Relaxed point defects in InLiMg4O6 (Cmmm)

Each is one defect in a periodic cell, named by the atoms that it adds and removes. Nearby atoms may have rearranged, and its site needn't be the most stable one. Unless it was free, the lattice is the bulk crystal's, which may come from another functional.

One interstitial H atom (HIn7Li7Mg28O42, charge +1), loosely relaxed in r2SCAN+rVV10:
85
Lattice="0 -8.4928 -4.2299 6.4523 -6.3696 4.2299 -6.4523 -6.3696 4.2299" pbc="T T T"
O -2.189 -10.621 -2.118
Li -0.016 -10.624 -2.125
O 2.197 -10.623 -2.122
O -0.006 -8.491 -2.124
Li -0.03 -6.367 -2.117
O -4.26 -14.864 0.004
O -0.015 -14.851 0.027
Mg 4.302 -12.755 0.012
Mg -4.312 -12.738 -0.004
O -2.188 -12.747 -0.005
In 0.004 -12.734 -0.009
O 2.186 -12.746 -0.004
O -4.276 -10.614 -0.017
Mg -2.139 -10.61 -0.011
O -0.001 -10.614 0
Mg 2.133 -10.622 0.002
O 4.248 -10.612 -0.013
O -2.188 -8.493 -0.004
In -0.006 -8.492 0.002
O 2.194 -8.502 -0.018
Mg -2.146 -6.368 -0.004
O 0.001 -6.375 -0.011
Mg 2.139 -6.381 -0.014
In -0.007 -4.251 -0.01
O 0.001 -2.127 -0.008
Mg -2.255 -17.163 2.112
Mg 2.231 -16.983 2.114
O -0.155 -16.811 2.109
H -1.357 -15.333 2.11
Mg -4.342 -14.881 2.108
O -2.2 -14.855 2.105
O 2.232 -14.862 2.115
Mg 4.282 -14.861 2.114
Li 0.372 -14.771 2.106
O -4.218 -12.773 2.103
O 0.002 -12.756 2.113
Mg -2.172 -12.671 2.104
Mg 2.203 -12.712 2.112
O 4.253 -12.734 2.11
Mg -4.284 -10.619 2.106
O -2.214 -10.612 2.106
Li 0.018 -10.602 2.109
O 2.197 -10.611 2.117
Mg 4.265 -10.619 2.121
O -4.256 -8.496 2.107
Mg -2.19 -8.503 2.105
O -0.008 -8.491 2.115
Mg 2.163 -8.496 2.124
O 4.233 -8.495 2.13
Mg -4.285 -6.373 2.099
O -2.221 -6.369 2.093
Li 0.015 -6.373 2.089
O 2.195 -6.386 2.111
Mg 4.262 -6.376 2.119
O -0.003 -4.26 2.108
Mg 2.147 -4.283 2.107
Mg -2.182 -4.243 2.099
Mg -2.16 -6.365 4.124
O -0.008 -19.102 4.199
In -0.011 -16.98 4.219
O -0.016 -14.854 4.198
Mg 2.158 -14.858 4.247
O -2.19 -12.755 4.215
In -0.001 -12.736 4.229
O 2.181 -12.735 4.221
O -4.269 -10.629 4.22
Mg -2.156 -10.629 4.212
Mg 2.14 -10.61 4.231
O 4.26 -10.614 4.227
Mg -4.322 -8.501 4.214
O -2.207 -8.491 4.235
In -0.014 -8.482 4.228
O 2.171 -8.488 4.249
Mg 4.313 -8.494 4.227
Mg 2.154 -6.372 4.211
O 4.262 -6.374 4.229
In 6.444 -6.374 4.218
Mg -2.16 -14.859 4.327
O -0.014 -10.605 4.25
O -0.001 -16.989 6.331
O 0 -12.747 6.34
O -2.225 -10.66 6.337
Li 0.006 -10.682 6.342
O 2.185 -10.597 6.343
Li 0.021 -14.864 6.355

One interstitial H atom (HIn7Li7Mg28O42, charge -1), loosely relaxed in r2SCAN+rVV10:
85
Lattice="0 -8.4928 -4.2299 6.4523 -6.3696 4.2299 -6.4523 -6.3696 4.2299" pbc="T T T"
In -0.044 -8.425 -4.116
O 2.281 -10.685 -2.118
O -2.212 -10.592 -2.124
Li 0.043 -10.641 -2.112
Li 0.139 -6.325 -2.104
O 0.306 -8.773 -2.002
Mg 4.312 -12.784 0.044
Mg -4.271 -12.724 -0.034
O -2.186 -12.738 -0.01
In -0.008 -12.746 -0.003
O 2.165 -12.748 -0.001
O -4.227 -10.574 -0.005
Mg -2.136 -10.597 -0.018
Mg 2.145 -10.627 -0.008
O 4.276 -10.644 0.008
O -2.182 -8.475 -0.026
In 0.015 -8.504 -0.006
O 2.234 -8.5 0.03
Mg -2.169 -6.354 -0.005
O -0.004 -6.367 -0.044
Mg 2.146 -6.381 -0.008
In -0.001 -4.234 -0.012
O 0.003 -2.103 -0.012
O -0.012 -10.65 0.051
H 5.464 -13.767 1.2
Mg -2.152 -17.024 2.121
Mg 2.174 -16.98 2.105
O -0.01 -16.938 2.083
Mg -4.202 -14.907 2.127
O -2.181 -14.868 2.116
Li -0.013 -14.869 2.115
O 2.16 -14.857 2.114
Mg 4.199 -14.83 2.074
O -0.023 -12.751 2.134
O -4.233 -12.737 2.11
Mg -2.175 -12.736 2.116
Mg 2.099 -12.717 2.13
O -6.434 -10.636 2.11
Mg -4.257 -10.605 2.104
O -2.204 -10.612 2.114
Li -0.006 -10.617 2.109
O 2.144 -10.583 2.118
Mg 4.229 -10.615 2.119
O -4.241 -8.491 2.113
Mg -2.185 -8.485 2.1
O -0.026 -8.479 2.099
Mg 2.176 -8.495 2.106
O 4.243 -8.521 2.1
Mg -4.295 -6.363 2.136
O -2.212 -6.366 2.103
Li -0.001 -6.367 2.089
O 2.158 -6.372 2.072
Mg 4.249 -6.389 2.127
Mg 2.199 -4.259 2.112
Mg -2.175 -4.233 2.096
O -0.007 -4.242 2.103
O 4.054 -12.624 2.22
O 0.197 -18.996 4.025
O 4.093 -6.479 4.127
In 0.017 -16.965 4.219
Mg -2.141 -14.88 4.243
O -0.009 -14.859 4.244
Mg 2.141 -14.85 4.23
O -2.192 -12.744 4.233
O -4.264 -10.621 4.218
Mg -2.152 -10.618 4.231
O -0.02 -10.621 4.237
Mg 2.134 -10.614 4.229
O 4.267 -10.59 4.235
Mg -4.319 -8.483 4.235
O -2.187 -8.497 4.217
In -0.014 -8.5 4.213
O 2.145 -8.512 4.217
Mg 4.296 -8.485 4.215
O -4.255 -6.372 4.226
Mg -2.153 -6.375 4.218
O -0.021 -6.367 4.203
Mg 2.102 -6.383 4.204
In -0.022 -12.738 4.272
O 2.138 -12.736 4.263
O -2.194 -10.646 6.348
Li 0.021 -10.62 6.349
O 2.245 -10.606 6.306
Li -0.006 -14.828 6.385
O -0.009 -12.753 6.4
